Relaxed surfaces of Bi2GeO5 (Cmc21)

Miller indices refer to the conventional cell with roughly a = 15.7 Å, b = 5.5 Å, c = 5.4 Å. A slab's termination, or an adsorbate's site, needn't be the most stable one. Unless it was free, the lattice is the bulk crystal's, which may come from another functional.

A (310) slab (12 Bi, 6 Ge and 30 O atoms), relaxed in r2SCAN with the first 18 atoms held:
48
Lattice="5.401 0 0 0 11.4168 0 0 0 26.7688" pbc="T T F"
O 0.473 1.711 11.031
O 3.174 9.706 11.938
O 1.461 6.63 12.401
Bi 5.369 4.947 12.531
O 4.161 6.746 12.511
Bi 5.369 8.715 12.57
Ge 0.196 1.256 12.677
O 3.9 1.666 13.067
O 0.473 11.052 13.216
O 3.174 4.367 13.553
O 1.2 2.336 13.702
Ge 2.896 2.746 14.092
Bi 2.669 6.703 14.198
Bi 2.669 10.471 14.238
O 1.461 8.673 14.258
O 4.161 8.789 14.368
O 0.473 5.713 14.831
O 3.174 2.291 15.738
O 0.171 10.096 7.586
O 1.499 2.784 8.633
O 4.278 2.677 8.681
Bi 0.129 4.463 8.674
Ge 0.255 8.961 8.836
Bi 0.094 0.854 8.919
O 0.836 7.336 9.098
O 3.969 8.866 9.549
O 3.454 0.324 9.777
O 1.21 9.947 10.091
Bi 2.819 2.819 10.285
Ge 2.967 10.144 10.273
O 1.452 4.776 10.387
O 4.148 4.8 10.387
Bi 2.615 6.6 10.48
Bi 5.315 8.818 16.288
O 1.448 10.619 16.382
O 4.152 10.642 16.382
Bi 0.118 1.183 16.483
Ge 0.266 5.275 16.496
O 3.91 5.472 16.678
O 0.753 3.678 16.992
O 1.269 6.553 17.219
O 3.537 8.083 17.671
Bi 2.795 3.148 17.85
Ge 2.956 6.458 17.933
O 4.2 1.218 18.135
O 1.577 1.324 18.088
Bi 2.83 10.956 18.095
O 2.872 5.322 19.183

A (311) slab (16 Bi, 8 Ge and 40 O atoms), relaxed in r2SCAN with the first 25 atoms held:
64
Lattice="7.7221 0 0 1.8054 9.764 0 0 0 26.5855" pbc="T T F"
O 6.674 4.826 11.068
O 6.644 7.59 11.352
O 4.497 9.447 11.372
Bi 2.776 2.788 11.622
Bi 8.526 5.999 11.589
Ge 6.264 9.255 11.633
Bi 6.879 2.648 11.812
Bi 4.907 5.858 11.779
Ge 2.906 8.963 12.03
O 4.671 3.748 12.532
O 0.332 0.628 12.631
O 0.924 3.633 12.587
O 4.839 0.253 13.139
O 3.268 7.919 13.446
O 6.082 5.676 13.951
O 6.643 2.555 14.051
O 2.896 2.537 14.176
O 2.867 5.301 14.46
O 8.442 7.158 14.48
Bi 6.721 0.499 14.73
Bi 4.749 3.71 14.697
Ge 2.486 6.966 14.741
Bi 3.101 0.359 14.92
Bi 1.129 3.569 14.888
Ge 6.851 6.674 15.138
O 6.395 7.141 7.644
O 4.244 0.318 7.78
O 1.126 3.401 7.842
O 2.951 7.358 7.855
O 0.852 0.353 8.274
O 6.394 2.21 8.538
Bi 2.718 4.779 8.64
Bi 6.6 5.247 8.551
Bi 4.884 8.257 8.572
Bi 9.079 8.398 8.636
Ge 0.463 2.013 8.653
Ge 4.825 1.465 8.906
O 3.84 2.837 9.395
O 8.492 6.043 9.377
O 4.809 5.952 9.543
O 0.859 2.313 10.332
O 5.219 0.518 10.41
O 2.618 4.806 10.814
O 2.111 8.027 10.794
O 4.872 1.339 15.708
O 0.949 1.4 15.663
O 6.074 8.031 15.922
O 7.44 5.539 16.382
O 2.745 7.149 16.468
O 2.435 3.892 16.901
O 4.788 5.383 17.057
O 2.936 0.407 17.19
O 6.835 0.397 17.278
Ge 3.047 5.416 17.404
Ge 6.427 4.991 17.768
Bi 1.011 1.357 17.876
Bi 4.986 1.354 17.921
O 6.642 3.298 17.919
Bi 5.189 7.984 18.158
Bi 8.968 7.96 18.346
O 2.568 6.167 18.87
O 6.592 6.308 18.885
O 2.825 9.17 18.915
O 6.753 9.162 18.885

A (111) slab (12 Bi, 6 Ge and 30 O atoms), relaxed in r2SCAN with the first 18 atoms held:
48
Lattice="7.7221 0 0 -1.9722 8.0954 0 0 0 25.3109" pbc="T T F"
O 0.924 3.986 10.583
O 0.72 7.968 10.979
O 6.082 6.396 11.059
Ge 2.486 7.891 11.294
O 2.867 6.246 11.673
O 0.332 1.228 11.778
Ge -0.871 7.773 11.772
O 6.643 3.553 12.349
O 4.839 1.078 12.391
O 2.896 3.585 12.472
Bi 4.749 4.867 12.503
Bi 1.129 4.811 12.733
O -0.509 7.354 13.48
Bi 6.721 1.915 13.766
Bi 3.101 1.859 13.995
O 0.893 3.151 14.238
O 4.869 3.066 14.332
O 4.664 7.048 14.728
O 6.405 0.63 7.256
O 1.975 7.259 7.483
Ge 0.284 0.675 7.876
Ge 4.794 0.522 8.074
O 4.174 2.118 8.123
O -1.009 7.255 8.106
O 0.898 2.124 8.464
O 2.752 4.604 8.58
O -0.93 4.579 8.662
Bi 1.027 5.818 8.939
Bi 5.061 5.724 9.015
Bi 2.853 2.855 9.739
O 5.322 0.096 9.769
Bi 6.863 2.896 10.193
O 4.761 4.106 10.469
O 2.25 5.475 14.746
Ge -1.312 6.952 15.033
O -0.829 5.359 15.487
Ge 3.131 6.724 15.648
O 4.284 0.197 15.674
O 0.998 0.171 16.143
O 2.933 2.651 16.125
Bi 1.044 4.082 16.193
O 6.925 2.633 16.276
Bi 4.914 3.806 16.536
O 3.518 5.952 17.134
Bi 3.149 1.01 17.574
Bi 7.278 1.057 17.608
O 4.814 2.23 18.026
O 1.236 2.064 18.203

A (401) slab (16 Bi, 8 Ge and 40 O atoms), relaxed in r2SCAN with the first 25 atoms held:
64
Lattice="5.519 0 0 2.7595 13.3601 0 0 0 28.137" pbc="T T F"
Ge 7.251 8.575 11.58
Bi 6.73 12.501 11.997
O 4.591 5.281 12.113
O 3.221 7.764 12.17
O 2.68 0.855 12.299
O 5.439 0.89 12.348
Bi 4.308 2.834 12.483
O 6.447 9.238 12.961
Ge 3.787 6.392 13.169
Bi 4.308 10.318 13.587
O 0.928 3.097 13.703
O 2.298 5.58 13.76
O 5.599 12.032 13.889
O 2.839 12.067 13.937
Bi 1.211 0.651 14.072
O 4.591 7.054 14.55
Ge 1.732 4.209 14.758
Bi 6.73 8.134 15.176
O 4.591 0.914 15.292
O 3.221 3.397 15.349
O 5.439 9.848 15.478
O 2.68 9.884 15.527
Bi 7.068 11.828 15.661
O 6.447 4.871 16.14
Ge 3.787 2.025 16.347
Bi 1.436 6.131 7.417
O 6.411 11.822 7.397
O 5.502 7.715 7.629
O 2.659 7.803 7.762
O 4.832 1.29 7.996
Bi 6.608 9.671 8.088
Ge 7.115 13.031 8.407
Bi 4.17 3.3 8.868
O 2.695 5.378 9.029
O 5.529 5.369 9.002
O 3.109 12.213 9.026
O 4.739 9.761 9.198
Bi 4.146 7.288 9.281
O 6.125 13.289 9.847
Ge 3.724 10.917 10.023
O 2.78 2.882 10.427
O 2.252 9.853 10.355
Bi 1.538 1.066 10.473
O 5.472 3.129 10.583
O 6.462 7.42 10.553
Bi 1.194 5.12 10.834
O 4.371 11.642 11.429
O 4.167 12.196 16.429
O 2.077 1.549 16.773
Bi 4.083 6.01 17.012
O 5.728 7.633 17.098
Bi 3.933 9.924 17.322
O 2.952 7.882 17.443
O 4.567 2.932 17.583
Ge 4.609 13.347 17.674
O 7.629 10.883 18.009
O 6.325 13.245 18.045
Bi 0.994 3.823 18.146
O 2.485 5.511 18.502
O 5.365 5.534 18.709
O 0.656 -0.001 18.921
Bi 6.881 7.246 18.853
Ge 7.453 12.284 19.146
O 6.931 11.943 20.668
